Relaxed structures from a DFT study of cyclo[CCCH2CHCCCHCH2] adsorbed on Rh(211)

They can include metastable forms and reference structures, such as a clean host or a free molecule. Learned potentials proposed many of the starting structures, and made any amorphous part.

A slab (C8H6Rh72), relaxed in rev-vdW-DF2 with the first 36 atoms held:
86
Lattice="10.4379 0 0 -2.0876 10.227 0 0 0 25" pbc="T T F"
Rh 9.394 0.852 6
Rh 7.307 2.557 6
Rh 5.219 4.261 6
Rh 3.131 5.966 6
Rh 1.044 7.67 6
Rh -1.044 9.375 6
Rh 3.479 0 6.778
Rh 1.392 1.704 6.778
Rh -0.696 3.409 6.778
Rh 7.654 5.114 6.778
Rh 5.567 6.818 6.778
Rh 3.479 8.523 6.778
Rh 5.915 0.852 7.556
Rh 3.827 2.557 7.556
Rh 1.74 4.261 7.556
Rh -0.348 5.966 7.556
Rh 8.002 7.67 7.556
Rh 5.915 9.375 7.556
Rh 0 0 8.334
Rh 8.35 1.704 8.334
Rh 6.263 3.409 8.334
Rh 4.175 5.114 8.334
Rh 2.088 6.818 8.334
Rh 0 8.523 8.334
Rh 2.436 0.852 9.112
Rh 0.348 2.557 9.112
Rh 8.698 4.261 9.112
Rh 6.611 5.966 9.112
Rh 4.523 7.67 9.112
Rh 2.436 9.375 9.112
Rh 6.959 0 9.89
Rh 4.871 1.704 9.89
Rh 2.783 3.409 9.89
Rh 0.696 5.114 9.89
Rh -1.392 6.818 9.89
Rh 6.959 8.523 9.89
Rh 3.128 5.951 10.65
Rh 1.033 7.657 10.647
Rh -1.058 9.368 10.65
Rh 9.387 0.846 10.663
Rh 7.304 2.554 10.662
Rh 5.214 4.253 10.663
Rh 1.382 1.674 11.432
Rh 9.742 3.397 11.402
Rh 7.643 5.111 11.402
Rh 5.539 6.803 11.431
Rh 3.466 8.48 11.402
Rh 1.352 10.206 11.402
Rh 5.933 0.875 12.149
Rh 3.833 2.542 12.196
Rh 1.745 4.253 12.183
Rh -0.349 5.964 12.166
Rh 7.994 7.674 12.183
Rh 5.899 9.377 12.196
Rh 8.357 1.721 13.036
Rh 6.277 3.419 13.036
Rh 4.165 5.101 13.024
Rh 8.34 10.214 13.024
Rh 2.096 6.821 13.091
Rh 0.002 8.531 13.09
Rh 2.465 9.411 13.617
Rh 0.345 2.534 13.712
Rh 8.691 4.252 13.726
Rh 6.589 5.958 13.712
Rh 2.4 0.832 13.873
Rh 4.51 7.631 13.874
Rh 2.747 3.389 14.433
Rh 0.673 5.097 14.426
Rh 9.035 6.792 14.426
Rh 6.946 8.483 14.432
Rh 4.831 1.685 14.472
Rh 4.859 10.184 14.472
C 1.388 6.956 15.048
C 0.275 7.865 15.048
C 4.32 0.017 15.571
C 3.326 9.351 15.573
C 2.885 0.016 15.841
C 3.612 7.945 15.841
C 2.464 6.962 16.122
C 0.064 8.921 16.121
H 2.911 5.958 16.2
H -1.009 9.159 16.197
H 2.544 0.827 16.501
H 4.475 7.774 16.502
H 2.012 7.193 17.109
H 0.378 8.525 17.109

A slab (C8H6Rh72), relaxed in rev-vdW-DF2 with the first 36 atoms held:
86
Lattice="10.4379 0 0 -2.0876 10.227 0 0 0 25" pbc="T T F"
Rh 9.394 0.852 6
Rh 7.307 2.557 6
Rh 5.219 4.261 6
Rh 3.131 5.966 6
Rh 1.044 7.67 6
Rh -1.044 9.375 6
Rh 3.479 0 6.778
Rh 1.392 1.704 6.778
Rh -0.696 3.409 6.778
Rh 7.654 5.114 6.778
Rh 5.567 6.818 6.778
Rh 3.479 8.523 6.778
Rh 5.915 0.852 7.556
Rh 3.827 2.557 7.556
Rh 1.74 4.261 7.556
Rh -0.348 5.966 7.556
Rh 8.002 7.67 7.556
Rh 5.915 9.375 7.556
Rh 0 0 8.334
Rh 8.35 1.704 8.334
Rh 6.263 3.409 8.334
Rh 4.175 5.114 8.334
Rh 2.088 6.818 8.334
Rh 0 8.523 8.334
Rh 2.436 0.852 9.112
Rh 0.348 2.557 9.112
Rh 8.698 4.261 9.112
Rh 6.611 5.966 9.112
Rh 4.523 7.67 9.112
Rh 2.436 9.375 9.112
Rh 6.959 0 9.89
Rh 4.871 1.704 9.89
Rh 2.783 3.409 9.89
Rh 0.696 5.114 9.89
Rh -1.392 6.818 9.89
Rh 6.959 8.523 9.89
Rh 3.131 5.954 10.631
Rh 9.377 0.845 10.658
Rh 7.295 2.55 10.662
Rh 5.211 4.245 10.651
Rh 1.017 7.665 10.657
Rh -1.056 9.352 10.683
Rh 1.368 1.684 11.388
Rh 9.724 3.399 11.393
Rh 7.639 5.11 11.401
Rh 5.544 6.798 11.419
Rh 3.455 8.489 11.395
Rh 1.364 10.195 11.404
Rh 5.937 0.869 12.17
Rh 3.843 2.546 12.182
Rh 1.739 4.252 12.165
Rh -0.355 5.97 12.173
Rh 7.999 7.67 12.21
Rh 5.878 9.353 12.205
Rh 10.393 0.002 13.026
Rh 8.338 1.716 13.046
Rh 6.268 3.415 13.027
Rh 4.17 5.088 12.989
Rh 2.067 6.847 12.985
Rh 0.009 8.624 13.314
Rh 2.368 0.956 13.675
Rh 0.313 2.572 13.699
Rh 8.685 4.25 13.717
Rh 6.588 5.95 13.71
Rh 2.496 9.435 13.676
Rh 4.45 7.549 13.848
Rh 2.747 3.405 14.414
Rh 0.729 5.099 14.434
Rh 6.9 8.451 14.431
Rh 4.787 1.694 14.485
Rh 9.061 6.733 14.464
Rh 4.867 10.15 14.51
C 1.665 6.884 15.003
C 0.431 7.631 15.124
C 3.034 7.029 15.546
C 4.308 0.059 15.621
C 0.046 8.931 15.578
C 3.347 9.477 15.704
H 3.485 6.064 15.819
H -1.015 9.05 15.835
C 0.907 9.979 16.301
H 2.384 0.664 16.406
C 3.385 8.182 16.492
H 4.391 8.004 16.9
H 2.681 8.223 17.349
H 1.088 9.609 17.332
